Relaxed surfaces of Si6V5As4 (Cmm2)

Miller indices refer to the conventional cell with roughly a = 4.8 Å, b = 23.8 Å, c = 7.4 Å. A slab's termination, or an adsorbate's site, needn't be the most stable one. Unless it was free, the lattice is the bulk crystal's, which may come from another functional.

A (001) slab (16 As, 24 Si and 20 V atoms), relaxed in RPBE with the first 30 atoms held:
60
Lattice="4.8187 0 0 -2.4094 12.0457 0 0 0 27.9904" pbc="T T F"
As 2.409 0 6.109
As 0 2.407 6.108
As 2.409 4.817 6.1
As 0 7.229 6.1
As 2.409 9.639 6.108
V 0 0 7.112
V 2.409 2.408 7.117
V 0 4.817 7.107
V 2.409 7.229 7.107
V 0 9.638 7.117
Si 1.206 1.205 9.014
Si 3.612 1.205 9.014
Si 1.206 3.611 9.009
Si 3.613 3.611 9.009
Si -1.205 6.023 8.992
Si 1.205 6.023 8.992
Si -1.204 8.434 9.009
Si 1.204 8.434 9.009
Si -1.203 10.84 9.014
Si 1.203 10.84 9.014
V 2.409 0 10.902
V 0 2.41 10.9
V 2.409 4.821 10.895
V 0 7.225 10.895
V 2.409 9.636 10.9
As 0 0 11.906
Si 2.409 2.409 11.926
As 0 4.803 11.905
As 2.409 7.243 11.905
Si 0 9.637 11.926
As 2.409 0 13.577
As 0 2.401 13.578
As 2.409 4.766 13.599
As 0 7.28 13.599
As 2.409 9.644 13.578
V 0 0 14.637
V 0 4.829 14.627
V 2.409 7.217 14.627
V 2.409 2.397 14.65
V 0 9.649 14.65
Si 1.202 1.202 16.542
Si 3.617 1.202 16.542
Si 1.202 3.619 16.533
Si 3.617 3.619 16.533
Si -1.205 6.023 16.527
Si 1.205 6.023 16.527
Si -1.208 8.427 16.533
Si 1.208 8.427 16.533
Si -1.208 10.844 16.542
Si 1.208 10.844 16.542
V 2.409 0 18.442
V 0 2.411 18.431
V 2.409 4.85 18.418
V 0 7.195 18.418
V 2.409 9.635 18.431
Si 2.409 2.432 18.979
Si 0 9.614 18.979
As 0 4.802 19.511
As 2.409 7.243 19.511
As 0 0 19.588

A (001) slab with H added as an adsorbate (32 As, 1 H, 48 Si and 40 V atoms), relaxed in RPBE with the first 60 atoms held:
121
Lattice="9.6374 0 0 -2.4094 12.0457 0 0 0 27.9904" pbc="T T F"
As 2.409 0 6.109
As 7.228 0 6.109
As 0 2.407 6.108
As 4.819 2.407 6.108
As 2.409 4.817 6.1
As 7.228 4.817 6.1
As 0 7.229 6.1
As 4.819 7.229 6.1
As 2.409 9.639 6.108
As 7.228 9.639 6.108
V 0 0 7.112
V 4.819 0 7.112
V 2.409 2.408 7.117
V 7.228 2.408 7.117
V 0 4.817 7.107
V 4.819 4.817 7.107
V 2.409 7.229 7.107
V 7.228 7.229 7.107
V 0 9.638 7.117
V 4.819 9.638 7.117
Si 1.206 1.205 9.014
Si 3.612 1.205 9.014
Si 6.025 1.205 9.014
Si 8.431 1.205 9.014
Si 1.206 3.611 9.009
Si 3.613 3.611 9.009
Si 6.024 3.611 9.009
Si 8.432 3.611 9.009
Si -1.205 6.023 8.992
Si 1.205 6.023 8.992
Si 3.614 6.023 8.992
Si 6.023 6.023 8.992
Si -1.204 8.434 9.009
Si 1.204 8.434 9.009
Si 3.615 8.434 9.009
Si 6.022 8.434 9.009
Si -1.203 10.84 9.014
Si 1.203 10.84 9.014
Si 3.616 10.84 9.014
Si 6.022 10.84 9.014
V 2.409 0 10.902
V 7.228 0 10.902
V 0 2.41 10.9
V 4.819 2.41 10.9
V 2.409 4.821 10.895
V 7.228 4.821 10.895
V 0 7.225 10.895
V 4.819 7.225 10.895
V 2.409 9.636 10.9
V 7.228 9.636 10.9
As 0 0 11.906
As 4.819 0 11.906
Si 2.409 2.409 11.926
Si 7.228 2.409 11.926
As 0 4.803 11.905
As 4.819 4.803 11.905
As 2.409 7.243 11.905
As 7.228 7.243 11.905
Si 0 9.637 11.926
Si 4.819 9.637 11.926
As 2.409 0.004 13.575
As 7.227 0.002 13.575
As -0.001 2.403 13.578
As 4.818 2.403 13.578
As 2.409 4.766 13.598
As 7.228 4.765 13.599
As -0.001 7.28 13.595
As 4.818 7.281 13.595
As 2.41 9.646 13.576
As 7.226 9.645 13.576
V 0 0 14.637
V 4.817 0.001 14.637
V 2.409 2.401 14.65
V -0.001 4.83 14.626
V 4.819 4.831 14.628
V 2.407 7.219 14.626
V 7.229 7.218 14.626
V -0.001 9.649 14.64
V 4.818 9.649 14.647
V 7.227 2.399 14.653
Si 1.203 1.2 16.541
Si 3.615 1.2 16.543
Si 6.02 1.202 16.546
Si 8.435 1.203 16.544
Si 1.201 3.619 16.531
Si 3.616 3.619 16.533
Si 6.019 3.62 16.538
Si 8.436 3.62 16.537
Si -1.204 6.025 16.527
Si 1.203 6.026 16.526
Si 3.612 6.025 16.525
Si 6.024 6.024 16.526
Si -1.203 8.431 16.531
Si 1.202 8.431 16.531
Si 3.607 8.429 16.526
Si 6.029 8.429 16.526
Si -1.204 10.84 16.54
Si 1.202 10.84 16.539
Si 3.609 10.845 16.538
Si 6.027 10.845 16.538
V 7.228 -0.001 18.44
V 0 2.415 18.431
V 4.818 2.417 18.434
V 2.405 4.851 18.415
V 7.23 4.85 18.418
V -0.001 7.211 18.42
V 4.817 7.2 18.42
V 2.387 9.636 18.429
V 7.248 9.633 18.429
V -0.001 12.024 18.439
Si 2.406 2.425 18.95
Si 4.818 9.616 18.913
Si 7.23 2.432 18.999
Si -0.001 9.611 19.431
As 0.001 4.805 19.502
As 4.816 4.808 19.495
As 2.376 7.277 19.482
As 7.259 7.276 19.479
As 2.373 12.009 19.548
As -2.373 12.005 19.553
H -0.002 9.605 20.944

A (001) slab with H added as an adsorbate (32 As, 1 H, 48 Si and 40 V atoms), relaxed in RPBE with the first 60 atoms held:
121
Lattice="9.6374 0 0 -2.4094 12.0457 0 0 0 27.9904" pbc="T T F"
As 0 0 5.919
As 4.819 0 5.919
As 0 4.803 5.992
As 4.819 4.803 5.992
As 2.409 7.242 5.992
As 7.228 7.242 5.992
Si 2.409 2.433 6.525
Si 7.228 2.433 6.525
Si 0 9.612 6.525
Si 4.819 9.612 6.525
V 2.409 0 7.064
V 7.228 0 7.064
V 0 2.41 7.073
V 4.819 2.41 7.073
V 2.409 4.851 7.087
V 7.228 4.851 7.087
V 0 7.195 7.087
V 4.819 7.195 7.087
V 2.409 9.636 7.073
V 7.228 9.636 7.073
Si 1.202 1.202 8.964
Si 3.617 1.202 8.964
Si 6.021 1.202 8.964
Si 8.435 1.202 8.964
Si 1.202 3.619 8.971
Si 3.617 3.619 8.971
Si 6.021 3.619 8.971
Si 8.435 3.619 8.971
Si -1.205 6.023 8.977
Si 1.205 6.023 8.977
Si 3.614 6.023 8.977
Si 6.023 6.023 8.977
Si -1.207 8.427 8.971
Si 1.207 8.427 8.971
Si 3.611 8.427 8.971
Si 6.026 8.427 8.971
Si -1.207 10.843 8.964
Si 1.207 10.843 8.964
Si 3.611 10.843 8.964
Si 6.026 10.843 8.964
V 0 0 10.866
V 4.819 0 10.866
V 2.409 2.402 10.858
V 7.228 2.402 10.858
V 0 4.823 10.876
V 4.819 4.823 10.876
V 2.409 7.222 10.876
V 7.228 7.222 10.876
V 0 9.644 10.858
V 4.819 9.644 10.858
As 2.409 0 11.925
As 7.228 0 11.925
As 0 2.4 11.926
As 4.819 2.4 11.926
As 2.409 4.764 11.909
As 7.228 4.764 11.909
As 0 7.281 11.909
As 4.819 7.281 11.909
As 2.409 9.646 11.926
As 7.228 9.646 11.926
As 4.82 0.001 13.597
As 9.636 -0.001 13.597
Si 2.409 2.412 13.586
Si 7.228 2.41 13.592
As 0 4.801 13.601
As 4.819 4.802 13.601
As 2.409 7.245 13.601
As 7.228 7.244 13.601
Si 0 9.634 13.586
Si 4.819 9.636 13.592
V 2.409 0 14.594
V 7.228 0 14.602
V 0.001 2.408 14.603
V 4.818 2.409 14.602
V 2.409 4.819 14.605
V 7.228 4.82 14.603
V 0 7.227 14.605
V 4.818 7.225 14.603
V 2.408 9.637 14.603
V 7.229 9.637 14.602
Si 1.205 1.206 16.485
Si 3.614 1.206 16.485
Si 6.026 1.207 16.49
Si 8.43 1.206 16.49
Si 1.205 3.613 16.493
Si 3.615 3.613 16.494
Si 6.025 3.612 16.492
Si 8.431 3.612 16.491
Si 1.205 6.023 16.509
Si 3.615 6.024 16.508
Si 6.023 6.023 16.508
Si 8.432 6.022 16.508
Si -1.205 8.433 16.494
Si 1.204 8.433 16.493
Si 3.616 8.434 16.491
Si 6.022 8.434 16.492
Si -1.205 10.839 16.485
Si 1.205 10.84 16.485
Si 3.616 10.839 16.49
Si 6.021 10.839 16.49
V 4.838 0 18.406
V 9.618 0 18.406
V 2.409 2.423 18.4
V 7.228 2.412 18.382
V -0.002 4.821 18.398
V 4.821 4.819 18.397
V 2.411 7.225 18.398
V 7.226 7.227 18.397
V 0 9.622 18.4
V 4.818 9.633 18.382
As 2.409 0 19.401
As 7.228 0 19.413
As 0.004 2.4 19.412
As 4.816 2.4 19.414
As 2.409 4.82 19.409
As 7.227 4.811 19.401
As 0 7.226 19.409
As 4.819 7.234 19.401
As 2.405 9.645 19.412
As 7.231 9.645 19.414
H 2.409 0 20.933

A (001) slab (32 As, 48 Si and 40 V atoms), relaxed in RPBE with the first 60 atoms held:
120
Lattice="9.6374 0 0 -2.4094 12.0457 0 0 0 27.9904" pbc="T T F"
As 2.409 0 6.109
As 7.228 0 6.109
As 0 2.407 6.108
As 4.819 2.407 6.108
As 2.409 4.817 6.1
As 7.228 4.817 6.1
As 0 7.229 6.1
As 4.819 7.229 6.1
As 2.409 9.639 6.108
As 7.228 9.639 6.108
V 0 0 7.112
V 4.819 0 7.112
V 2.409 2.408 7.117
V 7.228 2.408 7.117
V 0 4.817 7.107
V 4.819 4.817 7.107
V 2.409 7.229 7.107
V 7.228 7.229 7.107
V 0 9.638 7.117
V 4.819 9.638 7.117
Si 1.206 1.205 9.014
Si 3.612 1.205 9.014
Si 6.025 1.205 9.014
Si 8.431 1.205 9.014
Si 1.206 3.611 9.009
Si 3.613 3.611 9.009
Si 6.024 3.611 9.009
Si 8.432 3.611 9.009
Si -1.205 6.023 8.992
Si 1.205 6.023 8.992
Si 3.614 6.023 8.992
Si 6.023 6.023 8.992
Si -1.204 8.434 9.009
Si 1.204 8.434 9.009
Si 3.615 8.434 9.009
Si 6.022 8.434 9.009
Si -1.203 10.84 9.014
Si 1.203 10.84 9.014
Si 3.616 10.84 9.014
Si 6.022 10.84 9.014
V 2.409 0 10.902
V 7.228 0 10.902
V 0 2.41 10.9
V 4.819 2.41 10.9
V 2.409 4.821 10.895
V 7.228 4.821 10.895
V 0 7.225 10.895
V 4.819 7.225 10.895
V 2.409 9.636 10.9
V 7.228 9.636 10.9
As 0 0 11.906
As 4.819 0 11.906
Si 2.409 2.409 11.926
Si 7.228 2.409 11.926
As 0 4.803 11.905
As 4.819 4.803 11.905
As 2.409 7.243 11.905
As 7.228 7.243 11.905
Si 0 9.637 11.926
Si 4.819 9.637 11.926
As 2.41 -0.001 13.576
As 0 2.4 13.578
As 4.819 2.4 13.577
As 2.41 4.763 13.596
As 7.228 4.763 13.597
As 0 7.28 13.596
As 4.819 7.28 13.597
As 2.41 9.643 13.577
As 7.228 9.643 13.577
As 4.819 12.044 13.575
V 0.001 4.827 14.626
V 4.819 4.827 14.625
V 2.41 7.215 14.625
V 7.228 7.215 14.625
V 0.001 9.648 14.649
V 4.819 9.647 14.65
V -2.409 12.044 14.636
V 2.41 12.044 14.636
V 2.41 2.395 14.65
V 7.229 2.395 14.65
Si 1.203 1.2 16.541
Si 3.617 1.2 16.541
Si 6.021 1.2 16.541
Si 8.436 1.201 16.541
Si 1.202 3.617 16.532
Si 3.618 3.617 16.532
Si 6.021 3.617 16.532
Si 8.436 3.618 16.532
Si -1.205 6.022 16.526
Si 1.205 6.022 16.526
Si 3.615 6.021 16.526
Si 6.024 6.021 16.526
Si -1.207 8.425 16.531
Si 1.209 8.425 16.531
Si 3.612 8.425 16.531
Si 6.027 8.425 16.532
Si -1.207 10.843 16.54
Si 1.209 10.842 16.54
Si 3.612 10.842 16.541
Si 6.027 10.842 16.541
V 7.228 0 18.442
V 0 2.41 18.431
V 4.82 2.409 18.43
V 2.41 4.848 18.419
V 7.229 4.849 18.419
V 0.001 7.195 18.417
V 4.819 7.194 18.418
V 2.41 9.632 18.43
V 7.228 9.632 18.43
V 0.001 12.044 18.443
Si 2.411 2.427 18.977
Si 7.228 2.428 18.977
Si 0 9.613 18.983
Si 4.819 9.614 18.981
As 0.001 4.802 19.507
As 4.819 4.802 19.51
As 2.409 7.245 19.507
As 7.229 7.245 19.507
As -2.406 12.041 19.589
As 2.407 12.04 19.59

A (001) slab with S added as an adsorbate (32 As, 1 S, 48 Si and 40 V atoms), relaxed in RPBE with the first 60 atoms held:
121
Lattice="9.6374 0 0 -2.4094 12.0457 0 0 0 27.9904" pbc="T T F"
As 2.409 0 6.109
As 7.228 0 6.109
As 0 2.407 6.108
As 4.819 2.407 6.108
As 2.409 4.817 6.1
As 7.228 4.817 6.1
As 0 7.229 6.1
As 4.819 7.229 6.1
As 2.409 9.639 6.108
As 7.228 9.639 6.108
V 0 0 7.112
V 4.819 0 7.112
V 2.409 2.408 7.117
V 7.228 2.408 7.117
V 0 4.817 7.107
V 4.819 4.817 7.107
V 2.409 7.229 7.107
V 7.228 7.229 7.107
V 0 9.638 7.117
V 4.819 9.638 7.117
Si 1.206 1.205 9.014
Si 3.612 1.205 9.014
Si 6.025 1.205 9.014
Si 8.431 1.205 9.014
Si 1.206 3.611 9.009
Si 3.613 3.611 9.009
Si 6.024 3.611 9.009
Si 8.432 3.611 9.009
Si -1.205 6.023 8.992
Si 1.205 6.023 8.992
Si 3.614 6.023 8.992
Si 6.023 6.023 8.992
Si -1.204 8.434 9.009
Si 1.204 8.434 9.009
Si 3.615 8.434 9.009
Si 6.022 8.434 9.009
Si -1.203 10.84 9.014
Si 1.203 10.84 9.014
Si 3.616 10.84 9.014
Si 6.022 10.84 9.014
V 2.409 0 10.902
V 7.228 0 10.902
V 0 2.41 10.9
V 4.819 2.41 10.9
V 2.409 4.821 10.895
V 7.228 4.821 10.895
V 0 7.225 10.895
V 4.819 7.225 10.895
V 2.409 9.636 10.9
V 7.228 9.636 10.9
As 0 0 11.906
As 4.819 0 11.906
Si 2.409 2.409 11.926
Si 7.228 2.409 11.926
As 0 4.803 11.905
As 4.819 4.803 11.905
As 2.409 7.243 11.905
As 7.228 7.243 11.905
Si 0 9.637 11.926
Si 4.819 9.637 11.926
As 2.401 0.003 13.581
As 0.008 2.394 13.583
As 4.826 2.398 13.574
As 2.413 4.761 13.591
As 7.232 4.755 13.587
As -0.004 7.288 13.589
As 4.815 7.282 13.593
As 2.4 9.644 13.574
As 7.216 9.647 13.584
As 4.822 12.038 13.581
V 7.242 2.386 14.647
V 0.007 4.825 14.612
V 4.821 4.821 14.615
V 2.407 7.222 14.615
V 7.221 7.216 14.613
V -0.019 9.653 14.648
V 2.407 12.043 14.623
V 2.41 2.394 14.655
V 4.814 9.647 14.652
V 7.224 12.04 14.676
Si 3.632 1.209 16.544
Si 6.03 1.194 16.514
Si 1.219 3.636 16.533
Si 3.635 3.625 16.536
Si 6.036 3.61 16.508
Si 8.453 3.619 16.506
Si -1.202 6.021 16.506
Si 1.205 6.037 16.513
Si 3.618 6.025 16.505
Si 6.028 6.007 16.517
Si -1.222 8.421 16.511
Si 1.194 8.436 16.511
Si 3.594 8.423 16.542
Si 6.005 8.409 16.527
Si 3.592 10.83 16.537
Si 1.192 10.851 16.517
Si 1.215 1.215 16.576
Si 8.446 1.197 16.629
Si -1.221 10.844 16.628
Si 6.005 10.824 16.579
V 4.881 2.416 18.411
V 7.252 4.816 18.392
V 2.422 4.896 18.411
V -0.014 7.22 18.391
V 4.813 7.17 18.407
V 2.357 9.635 18.41
V 2.5 0.069 18.473
V 0.085 2.525 18.469
V 7.154 9.491 18.472
V 4.687 11.986 18.474
Si 7.341 2.336 18.913
Si -0.104 9.704 18.926
Si 2.55 2.556 19.188
Si 4.72 9.536 19.242
As 4.793 0.03 19.514
As 4.868 4.795 19.492
As 0.039 4.858 19.469
As 7.221 7.161 19.478
As 2.386 7.275 19.486
S 1.239 1.249 20.253
As 6.208 11.019 20.275

A (001) slab (32 As, 48 Si and 40 V atoms), relaxed in RPBE with the first 60 atoms held:
120
Lattice="9.6374 0 0 -2.4094 12.0457 0 0 0 27.9904" pbc="T T F"
As 2.409 0 6.109
As 7.228 0 6.109
As 0 2.407 6.108
As 4.819 2.407 6.108
As 2.409 4.817 6.1
As 7.228 4.817 6.1
As 0 7.229 6.1
As 4.819 7.229 6.1
As 2.409 9.639 6.108
As 7.228 9.639 6.108
V 0 0 7.112
V 4.819 0 7.112
V 2.409 2.408 7.117
V 7.228 2.408 7.117
V 0 4.817 7.107
V 4.819 4.817 7.107
V 2.409 7.229 7.107
V 7.228 7.229 7.107
V 0 9.638 7.117
V 4.819 9.638 7.117
Si 1.206 1.205 9.014
Si 3.612 1.205 9.014
Si 6.025 1.205 9.014
Si 8.431 1.205 9.014
Si 1.206 3.611 9.009
Si 3.613 3.611 9.009
Si 6.024 3.611 9.009
Si 8.432 3.611 9.009
Si -1.205 6.023 8.992
Si 1.205 6.023 8.992
Si 3.614 6.023 8.992
Si 6.023 6.023 8.992
Si -1.204 8.434 9.009
Si 1.204 8.434 9.009
Si 3.615 8.434 9.009
Si 6.022 8.434 9.009
Si -1.203 10.84 9.014
Si 1.203 10.84 9.014
Si 3.616 10.84 9.014
Si 6.022 10.84 9.014
V 2.409 0 10.902
V 7.228 0 10.902
V 0 2.41 10.9
V 4.819 2.41 10.9
V 2.409 4.821 10.895
V 7.228 4.821 10.895
V 0 7.225 10.895
V 4.819 7.225 10.895
V 2.409 9.636 10.9
V 7.228 9.636 10.9
As 0 0 11.906
As 4.819 0 11.906
Si 2.409 2.409 11.926
Si 7.228 2.409 11.926
As 0 4.803 11.905
As 4.819 4.803 11.905
As 2.409 7.243 11.905
As 7.228 7.243 11.905
Si 0 9.637 11.926
Si 4.819 9.637 11.926
As 2.406 0.002 13.582
As 0.001 2.398 13.585
As 4.818 2.4 13.575
As 2.409 4.76 13.593
As 7.227 4.76 13.587
As 0.002 7.288 13.588
As 4.817 7.284 13.593
As 2.409 9.643 13.574
As 7.226 9.651 13.584
As 4.827 12.044 13.58
V 7.23 2.394 14.647
V 0.001 4.835 14.61
V 4.817 4.829 14.617
V 2.414 7.221 14.622
V 7.226 7.218 14.615
V -0.003 9.651 14.649
V 2.417 12.042 14.621
V 2.397 2.388 14.652
V 4.824 9.652 14.653
V -2.409 12.044 14.674
Si 3.62 1.197 16.529
Si 6.014 1.207 16.52
Si 1.195 3.63 16.523
Si 3.612 3.617 16.523
Si 6.015 3.619 16.518
Si 8.436 3.631 16.51
Si -1.205 6.025 16.513
Si 1.207 6.029 16.518
Si 3.615 6.023 16.525
Si 6.022 6.019 16.518
Si -1.2 8.419 16.508
Si 1.214 8.43 16.525
Si 3.616 8.426 16.541
Si 6.025 8.421 16.534
Si 1.216 10.846 16.528
Si 3.612 10.838 16.541
Si 1.201 1.208 16.616
Si 8.431 1.209 16.613
Si -1.2 10.84 16.612
Si 6.023 10.836 16.577
V 4.809 2.419 18.406
V -0.015 2.583 18.428
V 2.417 4.84 18.41
V 7.218 4.837 18.401
V -0.004 7.207 18.402
V 4.826 7.2 18.42
V 2.413 9.621 18.424
V 0.151 12.039 18.437
V 7.217 9.513 18.459
V 4.708 12.025 18.471
Si 7.254 2.377 18.946
Si 2.351 2.374 18.978
Si -0.038 9.653 18.959
Si 4.831 9.621 19.198
As 4.811 4.781 19.469
As 0 4.853 19.486
As 7.228 7.175 19.5
As 2.404 7.259 19.487
As 4.802 0.007 19.554
As 6.388 11.191 20.189
